Relaxed structures from a DFT study of Zn on Sc's site in ScAl7N8 (Cm)

They can include metastable forms and reference structures, such as a clean host or a free molecule. Learned potentials proposed many of the starting structures, and made any amorphous part.

A periodic cell (Al28N32Sc3Zn, charge -1), relaxed in r2SCAN:
64
Lattice="-5.0116 6.3218 5.4805 5.0116 6.3218 -5.4805 -5.0257 6.3218 -5.484" pbc="T T T"
Al 0.016 11.063 -8.25
N -0.632 9.493 -7.427
Al -2.518 9.487 -7.33
Al -2.446 12.643 -7.31
N -0.53 12.643 -7.294
Al -2.518 15.799 -7.33
Al 0.001 6.322 -5.459
N 1.927 6.322 -5.467
Al -4.994 9.441 -5.457
N -3.036 9.486 -5.469
Sc -0.012 9.485 -5.482
N 2.063 9.476 -5.482
N -2.957 12.643 -5.48
Al -4.994 15.846 -5.456
N -3.035 15.8 -5.469
Al -2.493 7.871 -4.551
Al 2.581 7.886 -4.558
N -0.599 7.816 -4.496
N -5.592 7.955 -4.519
N -5.601 10.958 -4.503
Al -2.469 11.076 -4.531
N -0.584 11.156 -4.477
Al -2.469 14.21 -4.531
N -5.601 14.329 -4.503
N -5.592 17.331 -4.518
Al -4.996 7.902 -2.77
N -3.083 4.728 -2.726
Al 0.029 4.757 -2.741
N 1.939 4.759 -2.733
N -3.083 7.914 -2.726
Al 0.029 7.886 -2.741
N 1.94 7.883 -2.732
Al -4.991 11.042 -2.736
N -3.081 11.052 -2.72
Al 0.023 11.103 -2.695
Al -4.991 14.244 -2.736
N -3.081 14.235 -2.72
N -0.626 6.322 -1.938
N -5.644 9.472 -1.946
N -0.619 12.643 -1.891
Al -2.44 3.163 -1.828
N -0.523 3.165 -1.826
Al -2.513 6.321 -1.848
Al -2.44 9.48 -1.828
N -0.524 9.478 -1.826
Al -7.48 12.643 -1.814
N -5.553 12.643 -1.838
Al -2.484 12.644 -1.809
Al -4.983 6.321 0.035
N -3.023 6.322 0.018
Sc -0.009 6.322 0.002
Sc -5.025 9.479 -0.001
N -2.95 9.489 -0.002
Zn -9.97 12.643 -0.01
N -7.939 12.643 -0.007
Al -2.46 4.717 0.948
Al -2.461 7.927 0.947
Al -7.504 11.094 0.93
Al -2.431 11.079 0.922
N -5.595 7.808 1.004
N -5.61 11.149 0.985
N -3.074 4.751 2.755
Al -4.988 7.861 2.785
N -3.074 7.892 2.755

A periodic cell (Al28N32Sc3Zn, charge +1, atomic moments summing to 1.5 μB), relaxed in r2SCAN:
64
Lattice="-5.0116 6.3218 5.4805 5.0116 6.3218 -5.4805 -5.0257 6.3218 -5.484" pbc="T T T"
Al 0.038 11.076 -8.202
N -0.632 9.502 -7.44
Al -2.52 9.49 -7.337
Al -2.453 12.643 -7.301
N -0.531 12.642 -7.286
Al -2.52 15.796 -7.337
N -2.962 6.321 -5.467
Al 0.019 6.321 -5.464
N 1.941 6.321 -5.478
Al -4.969 9.465 -5.491
N -3.027 9.485 -5.473
Sc -0.024 9.487 -5.486
N 2.072 9.462 -5.476
N -2.971 12.643 -5.482
Al -4.97 15.823 -5.488
N -3.027 15.801 -5.473
Al 2.535 7.875 -4.556
N -0.612 7.801 -4.505
N -5.577 7.936 -4.507
Al -2.494 7.912 -4.519
N -5.603 10.929 -4.499
Al -2.474 11.086 -4.534
N -0.586 11.16 -4.476
Al -2.473 14.201 -4.535
N -5.603 14.356 -4.498
N -5.574 17.353 -4.506
N -3.076 4.73 -2.713
Al 0.027 4.762 -2.742
N 1.945 4.762 -2.741
Al -4.972 7.885 -2.722
N -3.075 7.913 -2.713
Al 0.027 7.881 -2.741
N 1.945 7.881 -2.74
Al -4.988 11.037 -2.736
N -3.076 11.058 -2.72
Al 0.032 11.086 -2.714
Al -4.989 14.249 -2.735
N -3.077 14.229 -2.72
N -5.644 9.46 -1.963
N -0.615 6.321 -1.937
Al -7.494 12.643 -1.853
N -0.599 12.646 -1.877
Al -2.438 3.154 -1.826
N -0.52 3.162 -1.832
Al -2.497 6.321 -1.833
Al -2.436 9.489 -1.826
N -0.519 9.481 -1.831
N -5.57 12.643 -1.825
Al -2.496 12.644 -1.822
Al -4.972 6.322 0.04
N -3.015 6.322 0.023
Sc -0.018 6.321 0.008
Sc -5.034 9.478 -0.007
N -2.938 9.503 0.004
Al -2.465 4.714 0.948
Al -2.464 7.929 0.948
Al -2.473 11.091 0.925
N -5.597 7.807 1.001
Al -7.506 11.052 0.962
N -5.624 11.164 0.975
N -3.075 4.748 2.757
Al -4.98 7.88 2.763
N -3.075 7.895 2.757
Zn -4.996 6.318 5.423

A periodic cell (Al28N32Sc3Zn, charge +3), relaxed in r2SCAN:
64
Lattice="-5.0116 6.3218 5.4805 5.0116 6.3218 -5.4805 -5.0257 6.3218 -5.484" pbc="T T T"
N -0.906 11.961 -9.598
N -0.892 13.311 -9.611
Al 0.064 11.168 -8.051
N -0.606 9.547 -7.488
Al -2.473 9.487 -7.386
Al -2.453 12.646 -7.224
N -0.524 12.646 -7.075
Al -4.822 9.734 -5.688
Al -4.822 15.564 -5.684
N 2.106 9.417 -5.475
N -3 9.48 -5.499
Sc -0.009 9.497 -5.504
N -2.998 15.811 -5.501
N -3.029 12.646 -5.439
Al 2.348 7.794 -4.59
N -0.593 7.818 -4.53
Al -2.465 7.886 -4.543
N -5.589 10.865 -4.52
Al -2.445 11.101 -4.517
N -0.569 11.143 -4.463
Al -2.445 14.191 -4.518
N -5.59 14.431 -4.518
Al 0.023 4.797 -2.783
Al 0.025 7.851 -2.781
Al -4.955 11.013 -2.761
Al -4.955 14.279 -2.758
N -3.083 4.741 -2.737
N 1.947 4.782 -2.724
N -3.081 7.907 -2.737
N 1.948 7.863 -2.726
N -3.065 11.041 -2.736
Al 0.046 11.083 -2.725
N -3.066 14.25 -2.736
Al -4.945 7.797 -2.575
N -5.618 9.419 -2.016
N -0.514 3.182 -1.874
N -0.604 6.324 -1.923
Al -7.485 9.481 -1.91
N -0.514 9.466 -1.87
Al -7.438 12.645 -1.892
N -5.552 12.645 -1.931
N -0.647 12.648 -1.914
Al -2.439 3.15 -1.837
Al -2.483 6.324 -1.835
Al -2.44 9.498 -1.836
Al -2.536 12.645 -1.85
Al -5.091 12.646 -0.067
N -3.214 12.645 -0.085
N -2.949 6.324 0.042
Sc -0.081 6.325 0.049
Sc -5.026 9.474 -0.03
N -2.913 9.549 0.005
N -7.918 12.648 -0.026
Al -4.914 6.324 0.15
Al -2.453 4.679 0.943
Al -2.455 7.969 0.944
Al -7.48 11.085 0.937
N -5.607 11.154 0.949
Al -2.668 11.17 0.89
N -5.581 7.829 1.014
N -3.063 4.744 2.742
N -3.063 7.904 2.743
Al -4.966 7.888 2.752
Zn -4.744 6.347 5.172

A periodic cell (Al28N32Sc3Zn, charge +3, atomic moments summing to 1.4 μB), relaxed in r2SCAN:
64
Lattice="-5.0116 6.3218 5.4805 5.0116 6.3218 -5.4805 -5.0257 6.3218 -5.484" pbc="T T T"
N -0.809 11.977 -9.69
N -0.805 13.295 -9.695
Al 0.062 11.15 -8.042
N -0.62 9.544 -7.496
Al -2.491 9.487 -7.383
Al -2.468 12.645 -7.235
N -0.534 12.646 -7.111
Al -4.83 9.713 -5.676
Al -4.832 15.583 -5.675
N 2.106 9.413 -5.464
N -3.007 9.476 -5.495
Sc -0.011 9.493 -5.511
N -3.008 15.816 -5.496
N -3.021 12.646 -5.441
N -0.583 7.823 -4.523
Al 2.317 7.814 -4.538
Al -2.461 7.887 -4.542
N -5.589 10.87 -4.525
Al -2.449 11.097 -4.517
N -0.572 11.137 -4.478
Al -2.45 14.195 -4.518
N -5.59 14.425 -4.524
Al 0.009 4.788 -2.765
Al 0.009 7.86 -2.764
Al -4.956 11.016 -2.766
Al -4.956 14.275 -2.766
N -3.093 4.741 -2.73
N 1.917 4.779 -2.705
N -3.093 7.906 -2.731
N 1.918 7.868 -2.706
N -3.068 11.045 -2.731
Al 0.04 11.085 -2.732
N -3.069 14.247 -2.732
Al -4.949 7.818 -2.562
N -5.633 9.424 -2.018
N -0.523 3.174 -1.86
N -0.615 6.324 -1.915
Al -7.504 9.481 -1.903
N -0.524 9.475 -1.86
Al -7.427 12.646 -1.892
N -5.542 12.646 -1.924
N -0.651 12.647 -1.942
Al -2.439 3.137 -1.832
Al -2.484 6.324 -1.831
Al -2.44 9.51 -1.831
Al -2.531 12.646 -1.836
Al -5.089 12.646 -0.057
N -2.968 6.324 0.039
Sc -5.025 9.478 -0.033
N -2.909 9.556 0.016
N -7.87 12.646 -0.025
N -3.188 12.645 -0.043
Al -4.933 6.324 0.135
Sc -0.071 6.326 0.053
Al -2.453 4.684 0.947
Al -2.454 7.964 0.947
Al -7.474 11.083 0.938
Al -2.693 11.154 0.942
N -5.584 7.833 1.001
N -5.595 11.147 0.956
N -3.064 4.747 2.741
Al -4.972 7.886 2.745
N -3.065 7.901 2.741
Zn -4.678 6.338 5.105

A periodic cell (Al28N32Sc3Zn, atomic moments summing to 0.8 μB), relaxed in r2SCAN:
64
Lattice="-5.0116 6.3218 5.4805 5.0116 6.3218 -5.4805 -5.0257 6.3218 -5.484" pbc="T T T"
Al 0.022 11.069 -8.231
N -0.63 9.499 -7.426
Al -2.515 9.497 -7.331
Al -2.446 12.648 -7.31
N -0.53 12.647 -7.296
Al -2.516 15.798 -7.332
N -2.945 6.328 -5.473
Al 0.027 6.326 -5.456
N 1.949 6.326 -5.469
Al -4.989 9.468 -5.466
N -3.035 9.498 -5.471
Sc -0.012 9.488 -5.481
N 2.074 9.47 -5.475
N -2.958 12.648 -5.485
Al -4.991 15.828 -5.464
N -3.034 15.797 -5.472
Al 2.582 7.887 -4.559
N -0.621 7.805 -4.503
Al -2.508 7.919 -4.524
N -5.553 7.956 -4.524
N -5.601 10.961 -4.494
Al -2.467 11.088 -4.534
N -0.582 11.16 -4.477
Al -2.467 14.207 -4.533
N -5.603 14.334 -4.494
N -5.557 17.339 -4.523
N -3.081 4.731 -2.713
Al 0.026 4.766 -2.744
N 1.946 4.764 -2.745
Al -4.988 7.904 -2.749
N -3.08 7.921 -2.713
Al 0.026 7.884 -2.744
N 1.946 7.887 -2.745
Al -4.989 11.045 -2.731
N -3.074 11.062 -2.717
Al 0.028 11.093 -2.704
N -3.074 14.231 -2.717
Al -4.99 14.25 -2.732
N -0.622 6.325 -1.94
N -5.641 9.473 -1.946
Al -7.492 12.648 -1.853
N -0.59 12.647 -1.885
Al -2.437 3.162 -1.822
N -0.52 3.174 -1.829
Al -2.508 6.326 -1.836
Al -2.438 9.489 -1.821
N -0.52 9.477 -1.828
N -5.567 12.648 -1.816
Al -2.476 12.646 -1.814
Al -4.982 6.325 0.035
N -3.023 6.326 0.023
Sc -0.009 6.326 0.005
Sc -5.026 9.487 0
N -2.941 9.502 0.005
Al -2.459 4.722 0.947
Al -2.461 7.93 0.947
Al -2.427 11.084 0.922
N -5.594 7.813 1.003
Al -7.522 11.055 0.957
N -5.635 11.171 0.977
N -3.072 4.75 2.757
Al -4.983 7.88 2.776
N -3.073 7.901 2.758
Zn -5.01 6.323 5.472

A periodic cell (Al28N32Sc3Zn, charge +2, atomic moments summing to 0.7 μB), relaxed in r2SCAN:
64
Lattice="-5.0116 6.3218 5.4805 5.0116 6.3218 -5.4805 -5.0257 6.3218 -5.484" pbc="T T T"
N -0.827 11.919 -9.665
N -0.829 13.372 -9.664
Al 0.046 11.18 -8.093
N -0.614 9.549 -7.492
Al -2.488 9.496 -7.381
Al -2.453 12.646 -7.248
N -0.529 12.646 -7.087
Al -4.852 9.689 -5.665
Al -4.852 15.602 -5.665
N 2.12 9.409 -5.463
N -3.017 9.477 -5.495
Sc 0.009 9.487 -5.513
N -3.017 15.816 -5.495
N -3.013 12.646 -5.445
Al 2.413 7.78 -4.557
N -0.602 7.823 -4.525
Al -2.474 7.882 -4.543
N -5.588 10.876 -4.521
Al -2.45 11.093 -4.522
N -0.57 11.132 -4.474
Al -2.449 14.199 -4.522
N -5.588 14.416 -4.521
Al 0.022 4.786 -2.774
Al 0.022 7.861 -2.773
Al -4.963 11.014 -2.759
Al -4.962 14.278 -2.759
N -3.086 4.738 -2.728
N 1.923 4.778 -2.714
N -3.086 7.91 -2.728
N 1.922 7.871 -2.714
N -3.072 11.044 -2.735
Al 0.039 11.087 -2.728
N -3.072 14.248 -2.735
Al -4.966 7.79 -2.612
N -5.625 9.421 -2.011
N -0.526 3.171 -1.865
N -0.617 6.324 -1.928
Al -7.499 9.474 -1.901
N -0.526 9.477 -1.865
Al -7.444 12.646 -1.879
N -5.553 12.646 -1.923
N -0.644 12.646 -1.938
Al -2.442 3.147 -1.833
Al -2.494 6.324 -1.832
Al -2.443 9.501 -1.833
Al -2.529 12.646 -1.839
Al -5.085 12.646 -0.051
N -3.205 12.646 -0.068
N -2.962 6.324 0.047
Sc -0.061 6.325 0.034
Sc -5.003 9.483 -0.032
N -2.891 9.56 0.018
N -7.903 12.646 -0.029
Al -4.931 6.324 0.137
Al -2.452 4.681 0.948
Al -2.452 7.966 0.948
Al -7.486 11.088 0.938
Al -2.598 11.19 0.924
N -5.581 7.837 1.006
N -5.613 11.148 0.955
N -3.066 4.745 2.744
N -3.066 7.903 2.744
Al -4.972 7.883 2.752
Zn -4.756 6.321 5.186

A periodic cell (Al28N32Sc3Zn, charge -3), relaxed in r2SCAN:
64
Lattice="-5.0116 6.3218 5.4805 5.0116 6.3218 -5.4805 -5.0257 6.3218 -5.484" pbc="T T T"
Al 0.017 11.035 -8.253
N -0.608 9.429 -7.483
Al -2.487 9.471 -7.346
Al -2.427 12.654 -7.333
N -0.517 12.652 -7.327
Zn -4.983 6.33 -5.484
N 1.922 6.33 -5.456
Al -4.998 9.433 -5.466
N -3.022 9.49 -5.465
Sc -0.06 9.458 -5.521
N 2.006 9.467 -5.48
N -2.868 12.653 -5.536
N -3.022 15.815 -5.464
Al -4.998 15.872 -5.465
N -2.979 6.331 -5.438
Al -0.011 6.331 -5.389
Sc -4.981 12.652 -5.277
Al 2.568 7.901 -4.561
N -5.701 10.864 -4.56
N -5.7 14.439 -4.559
Al -2.495 7.878 -4.52
N -5.604 7.951 -4.524
Al -2.477 11.113 -4.514
N -0.578 11.156 -4.492
Al -2.476 14.192 -4.516
N -5.604 17.353 -4.522
N -0.608 7.828 -4.436
Al -4.925 11.294 -2.87
Al -4.927 14.011 -2.867
Al -4.995 7.947 -2.774
N -3.08 4.744 -2.704
Al 0.035 4.778 -2.69
N 1.952 4.759 -2.733
N -3.081 7.918 -2.702
Al 0.035 7.883 -2.69
N 1.951 7.904 -2.735
N -2.995 11.022 -2.684
Al 0.006 11.105 -2.706
N -2.997 14.281 -2.686
N -5.618 9.553 -2.003
N -0.611 6.33 -1.897
Al -7.496 9.512 -1.864
N -0.612 12.652 -1.891
Al -2.435 3.186 -1.8
N -0.515 3.171 -1.819
Al -2.485 6.331 -1.817
Al -2.432 9.475 -1.798
N -0.512 9.49 -1.819
Al -7.508 12.651 -1.764
Al -2.483 12.652 -1.819
N -5.637 12.652 -1.657
Al -5.015 6.331 0.016
N -3.067 6.332 0.025
Sc -5.071 9.526 -0.04
N -3.005 9.516 0.001
Al -2.505 4.714 0.939
Al -2.504 7.949 0.942
Al -2.443 11.08 0.921
N -5.589 7.828 0.989
Al -7.506 11.105 0.959
N -5.619 11.155 1.044
N -3.099 4.771 2.763
Al -5.006 7.878 2.775
N -3.099 7.888 2.766

A periodic cell (Al28N32Sc3Zn, charge -2, atomic moments summing to 0.5 μB), relaxed in r2SCAN:
64
Lattice="-5.0116 6.3218 5.4805 5.0116 6.3218 -5.4805 -5.0257 6.3218 -5.484" pbc="T T T"
Al 0.018 11.054 -8.251
N -0.616 9.459 -7.455
Al -2.501 9.482 -7.335
Al -2.435 12.653 -7.323
N -0.519 12.652 -7.315
Zn -4.97 6.33 -5.488
N -2.953 6.33 -5.463
N 1.922 6.331 -5.461
Al -4.999 9.438 -5.46
N -3.029 9.494 -5.466
Sc -0.04 9.474 -5.497
N 2.028 9.472 -5.482
N -2.89 12.652 -5.515
N -3.028 15.81 -5.466
Al -4.999 15.867 -5.459
Al -0.008 6.33 -5.426
Sc -5.002 12.652 -5.324
Al 2.572 7.897 -4.558
N -0.605 7.824 -4.462
Al -2.496 7.879 -4.534
N -5.599 7.953 -4.52
N -5.67 10.892 -4.519
Al -2.476 11.103 -4.524
N -0.582 11.159 -4.482
Al -2.476 14.2 -4.524
N -5.67 14.413 -4.519
N -5.6 17.352 -4.519
Al -4.993 7.929 -2.771
Al -4.965 11.156 -2.803
Al -4.964 14.149 -2.803
N -3.079 4.743 -2.712
Al 0.033 4.778 -2.706
N 1.948 4.761 -2.732
N -3.079 7.919 -2.712
Al 0.033 7.883 -2.707
N 1.947 7.901 -2.732
N -3.044 11.043 -2.702
Al 0.012 11.109 -2.699
N -3.044 14.263 -2.702
N -5.627 9.524 -1.975
N -0.608 6.331 -1.897
Al -7.512 9.5 -1.855
N -0.621 12.652 -1.89
Al -2.438 3.179 -1.812
N -0.522 3.172 -1.821
Al -2.489 6.331 -1.825
Al -2.438 9.483 -1.812
N -0.521 9.489 -1.821
Al -7.497 12.652 -1.789
N -5.596 12.652 -1.756
Al -2.489 12.653 -1.813
Al -5.004 6.33 0.026
N -3.049 6.331 0.025
Sc -5.051 9.509 -0.016
N -2.983 9.511 -0.001
Al -2.492 4.716 0.945
Al -2.492 7.946 0.946
Al -7.507 11.103 0.947
Al -2.439 11.086 0.922
N -5.594 7.822 0.998
N -5.616 11.158 1.018
N -3.092 4.765 2.763
Al -5 7.874 2.782
N -3.092 7.895 2.763

A periodic cell (Al28N32Sc3Zn, charge +3), relaxed in r2SCAN:
64
Lattice="-5.0116 6.3218 5.4805 5.0116 6.3218 -5.4805 -5.0257 6.3218 -5.484" pbc="T T T"
Al 0.014 11.038 -8.226
N -0.638 9.479 -7.439
Al -2.506 9.496 -7.335
Al -2.441 12.622 -7.285
N -0.519 12.602 -7.237
N -2.904 6.327 -5.485
Al -0.078 6.307 -5.469
N 2.092 9.447 -5.491
N -3.031 9.483 -5.464
Sc -0.012 9.495 -5.53
Sc -5.032 12.622 -5.465
N -2.954 12.632 -5.463
N -3.009 15.78 -5.459
Al -4.961 15.788 -5.424
Al 2.346 7.799 -4.607
N -0.574 7.846 -4.504
Al -2.458 7.901 -4.55
N -5.567 10.862 -4.495
Al -2.474 11.084 -4.506
Al -2.465 14.182 -4.511
N -5.598 14.308 -4.487
N -5.636 17.3 -4.512
N -0.577 11.15 -4.411
Al 0.07 4.864 -2.788
N 1.992 7.868 -2.758
Al 0.178 10.763 -2.83
N -3.106 4.749 -2.736
N 1.965 4.767 -2.728
N -3.06 7.906 -2.733
Al 0.053 7.863 -2.741
Al -4.955 11.009 -2.738
N -3.025 11.069 -2.678
Al -5.007 14.235 -2.735
N -3.075 14.251 -2.698
Al -4.849 7.851 -2.389
N -5.609 9.424 -1.957
Al -2.429 3.215 -1.869
N -0.52 3.352 -1.923
N -0.605 6.361 -1.926
N -5.541 12.615 -1.86
Al -2.472 6.291 -1.833
Al -7.487 9.429 -1.823
N -0.507 9.446 -1.784
Al -2.423 9.489 -1.787
Al -7.451 12.647 -1.833
Al -2.719 12.668 -1.724
N -0.909 13.466 -1.258
Al 0.095 3.238 -0.16
N -0.88 1.483 -0.077
N -2.999 6.284 0.035
N -2.976 9.45 0.01
Al -4.942 6.305 0.119
Sc -5.052 9.484 0.058
N -3.212 12.558 0.054
Zn -9.765 12.388 0.157
Al -2.408 4.691 0.942
Al -2.487 11.04 0.934
Al -2.457 7.902 0.953
Al -7.478 11.059 0.954
N -5.631 11.163 0.978
N -5.588 7.773 1.085
N -3.035 4.724 2.776
N -3.081 7.881 2.777
Al -4.939 8.089 2.779

A periodic cell (Al56N64Sc7Zn, charge -1), relaxed in r2SCAN:
128
Lattice="-10.0372 -6.3218 -0.0035 10.0372 -6.3218 0.0035 0.0141 -6.3218 10.9645" pbc="T T T"
N -2.952 -9.492 -0.001
Al 0.031 -9.529 0.03
N 1.988 -9.484 0.015
Sc 5.013 -9.475 0.005
Zn -9.966 -6.322 -0.002
N -7.936 -6.322 -0.003
Al -4.993 -6.322 0.028
N -3.029 -6.322 0.016
Sc -0.017 -6.322 0
Al 5.035 -6.322 0.033
N 6.952 -6.322 0.018
N -2.952 -3.152 -0.002
N 1.988 -3.161 0.015
Sc 5.014 -3.168 0.005
Al 0.031 -3.115 0.03
Al -2.426 -11.082 0.923
Al 2.538 -11.095 0.934
Al -7.499 -7.871 0.931
Al -2.464 -7.927 0.941
Al 2.539 -7.893 0.943
Al 7.611 -7.883 0.927
Al 2.539 -4.751 0.943
Al -2.464 -4.717 0.941
N -0.565 -11.01 0.966
N -0.58 -8.008 0.985
N -5.595 -7.814 0.988
N 4.417 -7.808 0.996
N -5.596 -4.829 0.988
N 4.417 -4.835 0.995
N -0.581 -4.635 0.986
N -0.565 -1.634 0.966
N -3.078 -11.081 2.748
Al 0.035 -11.067 2.709
Al -10.003 -7.9 2.706
Al -4.984 -7.885 2.743
Al 0.029 -7.929 2.746
Al 5.053 -7.881 2.745
Al -4.984 -4.759 2.743
Al 5.053 -4.762 2.745
Al 0.029 -4.715 2.747
N 1.949 -11.05 2.758
N -8.088 -7.916 2.755
N -3.072 -7.89 2.757
N 1.937 -7.918 2.759
N 6.959 -7.885 2.751
N -3.072 -4.754 2.757
N 1.937 -4.726 2.759
N -0.619 -9.495 3.54
N -5.637 -6.322 3.546
N 4.39 -6.322 3.547
N -0.62 -3.148 3.54
Al 2.511 -12.644 3.638
Al -2.501 -9.492 3.633
Al 7.535 -9.473 3.637
Al 2.505 -6.322 3.64
Al -2.431 -12.644 3.65
N -0.518 -12.644 3.666
Al -7.456 -9.479 3.652
N -5.534 -9.483 3.662
Al 2.581 -9.487 3.656
N 4.503 -9.482 3.666
Al -2.434 -6.322 3.659
N -0.518 -6.322 3.665
N -2.949 -12.643 5.479
Al 0.039 -12.644 5.503
N 1.996 -12.644 5.502
N -7.965 -9.483 5.479
Al -4.975 -9.483 5.509
N -3.02 -9.481 5.497
Sc -0.001 -9.479 5.479
N 2.073 -9.483 5.482
Al 5.062 -9.482 5.513
N 7.017 -9.485 5.501
Sc -5.014 -6.322 5.479
N -2.942 -6.322 5.485
Al 0.042 -6.322 5.522
N 1.997 -6.322 5.5
Sc 5.016 -6.322 5.48
Sc -0.002 -3.165 5.479
Al -2.457 -14.209 6.426
Al 2.56 -14.24 6.43
Al -2.457 -11.078 6.426
Al 7.588 -11.08 6.442
Al -7.48 -11.048 6.432
Al 2.56 -11.047 6.43
Al -2.449 -7.885 6.438
Al 2.558 -7.918 6.435
N -0.574 -14.131 6.469
N -0.574 -11.157 6.469
N -5.592 -10.968 6.47
N 4.446 -10.969 6.474
N -5.591 -7.996 6.47
N 4.445 -7.997 6.472
N -0.566 -7.807 6.487
N -0.566 -4.836 6.487
Al -4.981 -14.242 8.232
N -3.07 -14.241 8.236
Al 0.035 -14.211 8.232
N 1.944 -14.21 8.239
N -8.082 -11.076 8.237
Al 0.035 -11.076 8.232
N 1.944 -11.078 8.239
N 6.968 -11.056 8.247
Al -4.981 -11.045 8.232
N -3.07 -11.046 8.237
Al 5.062 -11.048 8.238
Al -4.975 -7.917 8.234
N -3.069 -7.91 8.243
N 1.956 -7.89 8.241
Al -9.995 -11.105 8.271
Al 0.042 -7.861 8.274
N -0.621 -12.644 9.025
N -5.635 -9.481 9.027
N 4.402 -9.484 9.03
Al -2.424 -15.811 9.142
N -0.512 -15.801 9.144
Al 2.515 -15.808 9.128
N -5.525 -12.643 9.14
Al -2.505 -12.644 9.122
Al 2.583 -12.644 9.141
N 4.493 -12.643 9.144
Al -2.424 -9.476 9.142
N -0.511 -9.487 9.144
Al 2.515 -9.48 9.128
N -0.598 -6.322 9.08
Al -7.461 -12.644 9.159
Al 7.577 -12.644 9.165
N 2.066 -12.644 10.964

A periodic cell (Al56N64Sc7Zn, atomic moments summing to 0.7 μB), relaxed in r2SCAN:
128
Lattice="-10.0372 -6.3218 -0.0035 10.0372 -6.3218 0.0035 0.0141 -6.3218 10.9645" pbc="T T T"
N -2.943 -9.493 0.001
Al 0.033 -9.508 0.018
N 1.985 -9.476 0.012
Sc 5.015 -9.481 0.003
N -7.96 -6.322 0.002
Al -4.981 -6.322 0.026
N -3.033 -6.322 0.015
Al 5.041 -6.321 0.027
N 6.972 -6.321 0.016
Zn 10.009 -6.322 0.002
N -2.943 -3.151 0.001
N 1.985 -3.168 0.012
Sc 5.017 -3.162 0.003
Al 0.032 -3.136 0.018
Al -2.433 -11.079 0.925
Al -2.458 -7.924 0.943
Al 2.546 -7.885 0.944
Al 7.604 -7.887 0.929
Al 2.546 -4.758 0.945
Al -2.459 -4.72 0.943
N -0.537 -11.009 0.961
Al 2.514 -11.049 0.959
N -0.578 -8.005 0.982
Al -7.523 -7.917 0.955
N -5.629 -7.799 0.979
N 4.427 -7.811 0.988
N -5.628 -4.845 0.978
N 4.427 -4.831 0.987
N -0.579 -4.638 0.982
N -0.538 -1.635 0.961
Al -4.979 -11.083 2.738
N -3.068 -11.081 2.743
Al 0.031 -11.061 2.728
Al -10.006 -7.904 2.725
Al -4.996 -7.881 2.745
N -3.085 -7.889 2.748
Al 0.032 -7.924 2.743
Al 5.058 -7.882 2.742
N 6.97 -7.884 2.747
Al -4.996 -4.762 2.745
N -3.085 -4.756 2.748
Al 0.032 -4.719 2.743
N 1.942 -11.046 2.765
N -8.096 -7.92 2.761
N 1.94 -7.917 2.757
N 1.94 -4.727 2.757
N -0.625 -9.49 3.533
N -5.646 -6.322 3.544
N 4.399 -6.322 3.542
N -0.625 -3.153 3.533
Al 2.507 -12.644 3.645
Al -2.508 -9.487 3.631
Al 7.53 -9.479 3.635
Al 2.512 -6.322 3.638
Al -2.429 -12.644 3.653
N -0.515 -12.644 3.665
Al -7.455 -9.486 3.657
N -5.534 -9.484 3.658
Al 2.583 -9.479 3.661
N 4.503 -9.482 3.661
Al -2.438 -6.322 3.653
N -0.52 -6.322 3.66
N -2.949 -12.644 5.477
Al 0.04 -12.644 5.509
N 1.996 -12.644 5.501
N -7.967 -9.482 5.478
Al -4.974 -9.484 5.508
N -3.021 -9.48 5.494
Sc -0.006 -9.48 5.476
N 2.07 -9.484 5.481
Al 5.063 -9.482 5.512
N 7.017 -9.486 5.497
Sc 10.031 -9.485 5.479
Sc -5.015 -6.322 5.479
N -2.943 -6.322 5.478
Al 0.04 -6.322 5.516
N 1.996 -6.322 5.496
Sc 5.017 -6.322 5.479
Al -2.461 -14.209 6.423
Al 2.561 -14.24 6.428
Al -2.461 -11.079 6.424
Al 7.586 -11.081 6.434
Al -7.481 -11.046 6.421
Al 2.561 -11.047 6.428
Al -2.451 -7.884 6.43
Al 2.557 -7.92 6.425
N -0.577 -14.131 6.468
N -0.577 -11.156 6.468
N -5.595 -10.969 6.47
N 4.448 -10.969 6.473
N -5.589 -7.997 6.47
N 4.442 -7.996 6.473
N -0.569 -7.807 6.484
N -0.568 -4.837 6.484
N -3.076 -14.237 8.238
Al 0.039 -14.208 8.228
N 1.948 -14.21 8.237
N -8.084 -11.071 8.233
N -3.076 -11.051 8.238
Al 0.039 -11.08 8.227
N 1.948 -11.078 8.237
Al 5.068 -11.052 8.234
N 6.979 -11.056 8.246
Al -4.985 -11.04 8.23
Al -4.97 -7.914 8.231
N -3.058 -7.91 8.242
N 1.953 -7.895 8.237
Al 5.052 -7.925 8.233
Al -9.995 -11.089 8.255
Al 0.042 -7.877 8.258
N -0.618 -12.644 9.024
N -5.63 -9.476 9.03
N 4.407 -9.489 9.034
Al -2.423 -15.806 9.138
N -0.511 -15.799 9.14
Al 2.521 -15.8 9.123
Al -7.478 -12.644 9.109
Al -2.499 -12.644 9.12
Al 2.589 -12.644 9.137
N 4.502 -12.644 9.143
Al -2.424 -9.481 9.138
N -0.511 -9.489 9.14
Al 2.521 -9.488 9.124
N -0.572 -6.322 9.078
N -5.55 -12.644 9.154
Al 7.572 -12.643 9.156
Sc 0.007 -12.644 10.959
N 2.076 -12.643 10.961
